Relaxed surfaces of K2Cd2O3 (P21/c)

Miller indices refer to the conventional cell with roughly a = 6.4 Å, b = 6.7 Å, c = 6.6 Å, beta = 116.0°. A slab's termination, or an adsorbate's site, needn't be the most stable one. Unless it was free, the lattice is the bulk crystal's, which may come from another functional.

A (10-2) slab (16 Cd, 16 K and 24 O atoms), relaxed in r2SCAN:
56
Lattice="6.6309 0 0 0 11.3797 0 0 0 27.9538" pbc="T T F"
K 4.263 0.975 7.724
K 5.683 6.665 7.724
O 6.063 4.165 8.503
O 3.884 9.855 8.503
Cd 0.675 2.501 8.694
Cd 2.64 8.19 8.694
O 6.495 0.569 8.952
O 3.452 6.259 8.952
O 2.71 2.511 9.424
Cd 4.129 4.237 9.444
O 0.605 8.201 9.424
Cd 5.817 9.927 9.444
K 1.138 5.468 10.036
K 2.178 11.158 10.036
K 5.515 1.446 11.247
K 4.432 7.136 11.247
Cd 2.495 2.602 11.697
O 3.975 4.248 11.729
Cd 0.821 8.292 11.697
O 5.971 9.938 11.729
O 3.258 0.682 12.33
O 0.058 6.372 12.33
O 0.656 2.806 12.823
O 2.66 8.496 12.823
Cd 5.819 4.473 12.873
Cd 4.128 10.162 12.873
K 2.319 5.557 13.41
K 0.997 11.246 13.41
K 4.312 1.715 14.544
K 5.634 7.405 14.544
Cd 0.812 2.799 15.081
O 5.975 4.466 15.131
Cd 2.503 8.489 15.081
O 3.971 10.156 15.131
O 6.573 0.899 15.624
O 3.373 6.589 15.624
O 2.656 3.023 16.224
O 0.659 8.713 16.224
Cd 4.136 4.669 16.257
Cd 5.81 10.359 16.257
K 2.199 0.136 16.707
K 1.116 5.825 16.707
K 5.493 1.804 17.918
K 4.453 7.494 17.918
Cd 2.502 3.035 18.509
O 3.92 4.76 18.529
Cd 0.813 8.725 18.509
O 6.026 10.45 18.529
O 3.179 1.013 19.002
O 0.136 6.702 19.002
Cd 5.956 4.771 19.259
Cd 3.99 10.461 19.259
O 0.568 3.107 19.451
O 2.747 8.797 19.451
K 0.947 0.607 20.23
K 2.368 6.296 20.23

A (001) slab (8 Cd, 8 K and 12 O atoms), relaxed in r2SCAN:
28
Lattice="6.4222 0 0 0 6.6309 0 0 0 27.3705" pbc="T T F"
O 5.242 1.684 8.63
K 3.76 6.043 8.557
Cd 0.17 3.152 9.02
O 1.937 4.142 9.254
Cd 3.582 2.734 9.628
K 0.564 6.551 9.682
O 5.065 4.328 10.376
O 3.004 0.881 10.733
Cd 4.43 5.978 11.687
K 1.367 4.487 11.903
O 6.343 0.112 12.316
Cd 1.843 1.02 12.585
K 5.119 2.478 12.574
O 3.156 6.046 13.489
O 1.685 2.73 13.881
Cd 2.997 4.335 14.786
K 6.143 5.794 14.796
O 4.92 3.427 15.055
K 3.474 1.172 15.468
Cd 0.411 2.662 15.683
O 1.837 4.196 16.637
O 6.198 1.012 16.994
K 4.277 3.236 17.689
Cd 1.259 6.05 17.743
O 2.904 0.827 18.117
Cd 4.671 6.468 18.351
O 6.021 4.999 18.741
K 1.08 2.727 18.813

A (11-3) slab (20 Cd, 20 K and 30 O atoms), relaxed in r2SCAN:
70
Lattice="9.2311 0 0 1.9724 13.0221 0 0 0 27.2947" pbc="T T F"
K 6.296 3.419 7.864
K 1.114 6.149 9.043
O 5.243 5.429 9.058
K 5.594 8.142 9.219
O 6.73 1.273 9.274
O 8.667 4.02 9.358
Cd 8.877 9.325 9.404
O 7.147 10.643 9.458
Cd 7.411 12.732 9.544
O 8.149 7.385 9.672
Cd 8.713 1.986 9.803
O 1.614 9.901 9.791
K 3.784 11.496 9.758
Cd 7.181 5.468 10.064
Cd 4.146 5.105 10.858
O 0.646 0.752 11.063
K 9.956 11.915 11.094
Cd 2.544 8.689 11.331
O 2.501 6.492 11.404
O 4.529 9.58 11.385
O 6.24 12.828 11.434
K 5.885 2.495 11.507
K 0.988 4.186 11.605
Cd 6.398 10.584 11.606
O 3.411 3.285 11.762
Cd 2.709 1.282 11.868
O 6.18 5.323 12.05
K 8.414 7.573 12.27
K 5.132 7.522 13.075
Cd 9.039 1.022 13.229
O 7.508 9.924 13.327
O 1.922 8.747 13.542
K 3.646 11.223 13.463
O 9.298 5.554 13.647
Cd 2.005 6.505 13.596
O 10.285 12.065 13.647
Cd 7.361 4.603 13.699
O 7.444 2.361 13.753
K 7.692 12.908 13.832
O 1.858 1.185 13.968
Cd 9.558 10.086 14.065
K 4.233 3.587 14.22
K 0.952 3.536 15.025
O 3.186 5.786 15.245
Cd 6.656 9.827 15.426
O 5.955 7.824 15.532
Cd 2.967 0.525 15.689
K 8.377 6.923 15.69
K 3.481 8.614 15.788
O 4.837 1.529 15.91
O 6.865 4.617 15.891
O 5.098 11.303 15.861
Cd 6.822 2.42 15.964
O 8.72 10.357 16.232
K 10.613 12.216 16.2
Cd 5.22 6.004 16.437
Cd 2.185 5.641 17.231
O 7.752 1.208 17.504
Cd 9.884 9.122 17.492
K 7.555 12.635 17.537
O 1.217 3.724 17.622
O 2.219 0.466 17.836
Cd 3.927 11.399 17.751
Cd 0.489 1.784 17.891
O 9.93 7.089 17.937
O 2.635 9.836 18.021
K 3.772 2.966 18.076
O 4.122 5.68 18.237
K 8.251 4.96 18.252
K 3.07 7.69 19.431

A (011) slab (12 Cd, 12 K and 18 O atoms), relaxed in r2SCAN:
42
Lattice="6.4222 0 0 -3.1627 8.9293 0 0 0 28.2911" pbc="T T F"
K 3.068 2.306 7.755
O 3.627 4.775 8.117
K -0.886 6.778 8.217
O 1.732 0.537 9.206
Cd 6.115 0.696 9.23
Cd 2.189 5.799 9.311
O 1.644 7.916 9.27
Cd 4.795 4.128 9.822
O 0.323 4.913 9.902
O 4.625 1.934 10.148
Cd 3.404 0.067 10.539
K 1.781 2.97 10.829
O 3.425 5.277 11.225
K 3.635 7.798 11.75
K -0.162 5.783 12.265
O -0.088 8.501 12.611
K 5.203 2.13 12.852
Cd 2.928 4.784 13.248
O 1.564 3.013 13.548
Cd 1.938 0.922 13.972
O 0 0 14.146
O -1.581 4.465 14.146
Cd 1.321 8.007 14.319
O 1.696 5.917 14.743
Cd 0.331 4.145 15.043
K -1.944 6.799 15.439
O 3.347 0.429 15.68
K 3.421 3.146 16.026
K -0.375 1.132 16.541
O -0.166 3.652 17.066
K 1.478 5.96 17.462
Cd -0.145 8.862 17.752
O -1.366 6.995 18.143
O 2.936 4.017 18.389
Cd -1.536 4.801 18.469
O 1.616 1.013 19.021
Cd 1.071 3.13 18.98
Cd -2.855 8.233 19.061
O 1.528 8.393 19.085
K 4.146 2.152 20.074
O -0.368 4.154 20.174
K 0.191 6.623 20.536
